Relaxed structures: P41212 TeO2(101) on P42/mnm SnO2(101)

2 cells of TeO2(101) on 3 of SnO2(101), with [010] along [010]; the film is strained by −0.5% and −4.2% in the plane and +2.0% along its normal. The learned potential PET-MAD placed the film on the substrate, for up to three pairs of terminations. DFT then relaxed up to 6 Å on each side of the interface, with the rest of the substrate held and the rest of the film rigid, and the same atoms of each slab alone.

The interface (164 O, 42 Sn and 40 Te atoms), relaxed in r2SCAN+rVV10:
246
Lattice="4.7519 0 0 0 17.195 0 0 0 51.84" pbc="T T F"
O 0.876 0.989 6.772
O 1.494 3.852 6.771
O 0.876 6.72 6.772
O 1.494 9.583 6.771
O 0.876 12.452 6.772
O 1.494 15.315 6.771
Sn 2.195 2.227 7.644
Sn 0.182 5.092 7.645
Sn 2.195 7.959 7.644
Sn 0.182 10.824 7.645
Sn 2.195 13.69 7.644
Sn 0.182 16.555 7.645
O 3.286 0.513 8.343
O 3.84 3.379 8.345
O 3.286 6.245 8.343
O 3.84 9.11 8.345
O 3.286 11.977 8.343
O 3.84 14.842 8.345
O 1.455 2.027 9.525
O 0.92 4.892 9.527
O 1.455 7.759 9.525
O 0.92 10.623 9.527
O 1.455 13.49 9.525
O 0.92 16.355 9.527
Sn 2.407 0.357 10.251
Sn 4.72 3.222 10.252
Sn 2.407 6.088 10.251
Sn 4.72 8.953 10.252
Sn 2.407 11.82 10.251
Sn 4.72 14.685 10.252
O 3.825 1.568 11.072
O 3.3 4.433 11.07
O 3.825 7.3 11.072
O 3.3 10.165 11.07
O 3.825 13.031 11.072
O 3.3 15.896 11.07
O 1.452 0.232 12.1
O 0.923 3.098 12.1
O 1.452 5.964 12.1
O 0.923 8.829 12.1
O 1.452 11.695 12.1
O 0.923 14.561 12.1
Sn 0 1.436 12.912
Sn 2.376 4.302 12.912
Sn 0 7.168 12.912
Sn 2.376 10.034 12.912
Sn 0 12.899 12.912
Sn 2.376 15.765 12.912
O 3.3 2.64 13.724
O 3.828 5.506 13.724
O 3.3 8.372 13.724
O 3.828 11.238 13.724
O 3.3 14.104 13.724
O 3.828 16.97 13.724
O 0.923 1.306 14.757
O 1.452 4.172 14.757
O 0.923 7.037 14.757
O 1.452 9.903 14.757
O 0.923 12.769 14.757
O 1.452 15.635 14.757
Sn 2.376 2.51 15.569
Sn 0 5.376 15.569
Sn 2.376 8.242 15.569
Sn 0 11.107 15.569
Sn 2.376 13.973 15.569
Sn 0 16.839 15.569
O 3.3 0.848 16.381
O 3.828 3.714 16.381
O 3.3 6.58 16.381
O 3.828 9.446 16.381
O 3.3 12.312 16.381
O 3.828 15.178 16.381
O 1.452 2.38 17.414
O 0.923 5.246 17.414
O 1.452 8.111 17.414
O 0.923 10.977 17.414
O 1.452 13.843 17.414
O 0.923 16.709 17.414
Sn 2.376 0.718 18.226
Sn 0 3.584 18.226
Sn 2.376 6.45 18.226
Sn 0 9.316 18.226
Sn 2.376 12.181 18.226
Sn 0 15.047 18.226
O 3.828 1.922 19.038
O 3.3 4.788 19.038
O 3.828 7.654 19.038
O 3.3 10.52 19.038
O 3.828 13.386 19.038
O 3.3 16.251 19.038
O 1.41 12.035 20.035
O 1.466 0.573 20.072
O 0.94 3.463 20.067
O 1.462 6.34 20.08
O 0.895 9.165 20.076
O 0.937 14.922 20.065
Sn 0.055 1.784 20.873
Sn 2.377 4.681 20.873
Sn 4.729 7.509 20.894
Sn 2.312 10.384 20.853
Sn 0.018 13.281 20.875
Sn 2.377 16.115 20.911
O 3.327 2.992 21.57
O 3.754 11.615 21.574
O 3.826 0.156 21.685
O 3.861 5.838 21.687
O 3.268 8.741 21.673
O 3.324 14.473 21.709
O 1.36 10.25 22.727
O 0.942 13.033 22.707
O 0.983 1.661 22.761
O 1.584 4.551 22.791
O 0.888 7.362 22.767
O 1.424 15.94 22.759
Sn 2.621 2.864 23.438
Sn 4.532 11.394 23.397
Sn 2.351 8.562 23.509
Sn 4.708 17.141 23.526
Sn 4.737 5.655 23.573
Sn 2.437 14.211 23.572
O 4.061 3.961 24.274
O 3.286 6.945 24.332
O 3.364 1.286 24.395
O 3.665 9.867 24.364
O 3.395 12.653 24.378
O 3.686 15.636 24.375
O 1.452 14.397 25.32
O 1.376 8.85 25.358
O 0.547 6.236 25.667
O 0.464 17.182 25.718
Te 0.912 2.037 25.917
O 1.848 3.887 25.916
Te 1.784 10.527 26.17
Te 4.034 7.604 26.276
Te 3.485 16.338 26.476
O 4.049 14.559 26.876
O 4.37 2.768 27.026
O 0.127 10.804 27.002
Te 1.052 13.827 27.035
O 2.958 6.221 27.204
Te 1.431 5.104 27.281
O 2.002 1.441 27.42
O 2.568 9.584 27.632
O 1.813 15.338 27.806
O 0.148 7.763 28.027
O 2.949 12.284 28.166
O 4.168 16.915 28.284
O 2.593 3.984 28.565
Te 3.27 2.208 28.711
Te 3.663 10.746 28.84
Te 0.873 16.488 29.669
Te 1.061 7.83 29.844
O 0.326 14.687 29.918
O 1.72 1.861 29.997
O 0.531 6.032 30.045
O 1.879 10.485 30.028
O 4.485 3.516 30.567
O 4.503 12.152 30.57
Te 3.559 5.135 30.848
Te 3.499 13.784 30.842
O 4.527 0.114 30.997
O 4.527 8.712 30.997
O 2.152 7.379 31.587
O 2.152 15.976 31.587
Te 1.187 2.389 31.725
Te 1.187 10.986 31.725
O 2.144 4.007 31.959
O 2.144 12.604 31.959
O 2.876 1.486 32.566
O 4.176 5.673 32.563
O 2.876 10.084 32.566
O 4.176 14.27 32.563
Te 3.369 8.249 32.751
Te 3.369 16.847 32.751
Te 0.994 5.411 33.956
Te 0.994 14.009 33.956
O 0.492 3.579 34.138
O 1.801 7.994 34.144
O 0.492 12.176 34.138
O 1.801 16.592 34.144
O 4.514 1.061 34.761
O 4.514 9.658 34.761
Te 3.557 2.677 34.984
Te 3.557 11.275 34.984
O 4.527 6.278 35.123
O 4.527 14.875 35.123
O 2.152 4.945 35.713
O 2.152 13.542 35.713
Te 1.187 8.553 35.852
Te 1.187 17.15 35.852
O 2.144 1.573 36.086
O 2.144 10.171 36.086
O 4.176 3.239 36.689
O 2.876 7.65 36.692
O 4.176 11.836 36.689
O 2.876 16.247 36.692
Te 3.369 5.815 36.877
Te 3.369 14.413 36.877
Te 0.994 2.977 38.082
Te 0.994 11.575 38.082
O 0.492 1.145 38.264
O 1.801 5.561 38.27
O 0.492 9.742 38.264
O 1.801 14.158 38.27
O 4.514 7.224 38.888
O 4.514 15.822 38.888
Te 3.557 0.243 39.111
Te 3.557 8.841 39.111
O 4.527 3.844 39.249
O 4.527 12.441 39.249
O 2.152 2.511 39.839
O 2.152 11.108 39.839
Te 1.187 6.119 39.978
Te 1.187 14.716 39.978
O 2.165 7.735 40.235
O 2.165 16.332 40.235
O 4.2 0.835 40.799
O 2.884 5.195 40.786
O 4.2 9.433 40.799
O 2.884 13.792 40.786
Te 3.379 3.385 41.02
Te 3.379 11.983 41.02
Te 1.001 0.488 42.181
Te 1.001 9.086 42.181
O 0.434 7.308 42.259
O 0.434 15.906 42.259
O 1.809 3.177 42.475
O 1.809 11.775 42.475
O 4.623 4.883 43.095
O 4.623 13.48 43.095
O 4.365 1.3 43.307
Te 3.477 6.37 43.283
O 4.365 9.897 43.307
Te 3.477 14.968 43.283
O 1.92 0.136 44.088
O 1.92 8.733 44.088
Te 1.315 3.709 44.246
Te 1.315 12.306 44.246
O 2.307 5.276 44.563
O 2.307 13.873 44.563
O 4.107 7.324 44.787
O 4.107 15.922 44.787
Te 3.481 0.746 44.966
Te 3.481 9.343 44.966
O 2.79 2.603 45.056
O 2.79 11.2 45.056

The strained slab of P41212 TeO2(101) alone (80 O and 40 Te atoms), relaxed in r2SCAN+rVV10:
120
Lattice="4.7519 0 0 0 17.195 0 0 0 33.6" pbc="T T F"
O 0.409 8.585 7.193
O 0.409 17.182 7.193
Te 1.083 1.841 7.27
Te 1.083 10.439 7.27
O 1.719 3.849 7.44
O 1.719 12.447 7.44
O 4.679 5.908 7.676
O 4.679 14.506 7.676
Te 3.695 7.477 7.986
Te 3.695 16.074 7.986
O 4.287 2.439 8.145
O 4.287 11.036 8.145
O 1.996 1.29 8.899
Te 1.096 4.816 8.936
O 1.996 9.887 8.899
Te 1.096 13.413 8.935
O 2.228 6.299 9.121
O 2.228 14.897 9.121
O 4.168 8.016 9.748
O 4.168 16.613 9.748
Te 3.357 2.102 10.04
O 2.798 3.873 9.961
Te 3.357 10.7 10.04
O 2.798 12.47 9.961
Te 0.982 7.794 11.205
Te 0.982 16.391 11.205
O 1.811 1.764 11.416
O 0.473 5.994 11.407
O 1.811 10.362 11.416
O 0.473 14.592 11.407
O 4.527 3.458 11.991
O 4.527 12.056 11.991
Te 3.535 5.064 12.229
Te 3.535 13.661 12.229
O 4.517 0.07 12.378
O 4.517 8.668 12.378
O 2.142 7.335 12.967
O 2.142 15.932 12.967
Te 1.177 2.345 13.106
Te 1.177 10.943 13.106
O 2.135 3.963 13.341
O 2.135 12.561 13.341
O 2.866 1.443 13.947
O 4.166 5.629 13.944
O 2.866 10.04 13.947
O 4.166 14.227 13.944
Te 3.359 8.206 14.132
Te 3.359 16.803 14.132
Te 0.985 5.367 15.337
Te 0.985 13.965 15.337
O 0.482 3.535 15.519
O 1.791 7.951 15.525
O 0.482 12.133 15.519
O 1.791 16.548 15.525
O 4.504 1.017 16.142
O 4.504 9.614 16.142
Te 3.547 2.634 16.365
Te 3.547 11.231 16.365
O 4.517 6.234 16.504
O 4.517 14.832 16.504
O 2.142 4.901 17.094
O 2.142 13.499 17.094
Te 1.177 8.509 17.233
Te 1.177 17.106 17.233
O 2.135 1.529 17.467
O 2.135 10.127 17.467
O 4.166 3.195 18.07
O 2.866 7.606 18.073
O 4.166 11.793 18.07
O 2.866 16.204 18.073
Te 3.359 5.772 18.258
Te 3.359 14.369 18.258
Te 0.985 2.933 19.463
Te 0.985 11.531 19.463
O 0.482 1.101 19.645
O 0.482 9.699 19.645
O 1.791 5.517 19.651
O 1.791 14.114 19.651
O 4.504 7.18 20.268
O 4.504 15.778 20.268
Te 3.547 0.2 20.492
Te 3.547 8.797 20.492
O 4.517 3.8 20.63
O 4.517 12.398 20.63
O 2.142 2.467 21.22
O 2.142 11.065 21.22
Te 1.177 6.075 21.359
Te 1.177 14.672 21.359
O 2.155 7.691 21.616
O 2.155 16.289 21.616
O 4.19 0.792 22.18
O 2.875 5.151 22.167
O 4.19 9.389 22.18
O 2.875 13.749 22.167
Te 3.369 3.341 22.401
Te 3.369 11.939 22.401
Te 0.991 0.445 23.562
O 0.424 7.264 23.64
Te 0.991 9.042 23.562
O 0.424 15.862 23.64
O 1.799 3.134 23.857
O 1.799 11.731 23.857
O 4.614 4.839 24.476
O 4.614 13.437 24.476
O 4.355 1.256 24.688
Te 3.467 6.327 24.664
O 4.355 9.853 24.688
Te 3.467 14.924 24.664
O 1.911 0.092 25.469
O 1.911 8.69 25.469
Te 1.305 3.665 25.628
Te 1.305 12.263 25.628
O 2.297 5.232 25.945
O 2.297 13.83 25.945
O 4.098 7.28 26.168
O 4.098 15.878 26.168
Te 3.471 0.702 26.347
Te 3.471 9.3 26.347
O 2.78 2.559 26.437
O 2.78 11.157 26.437
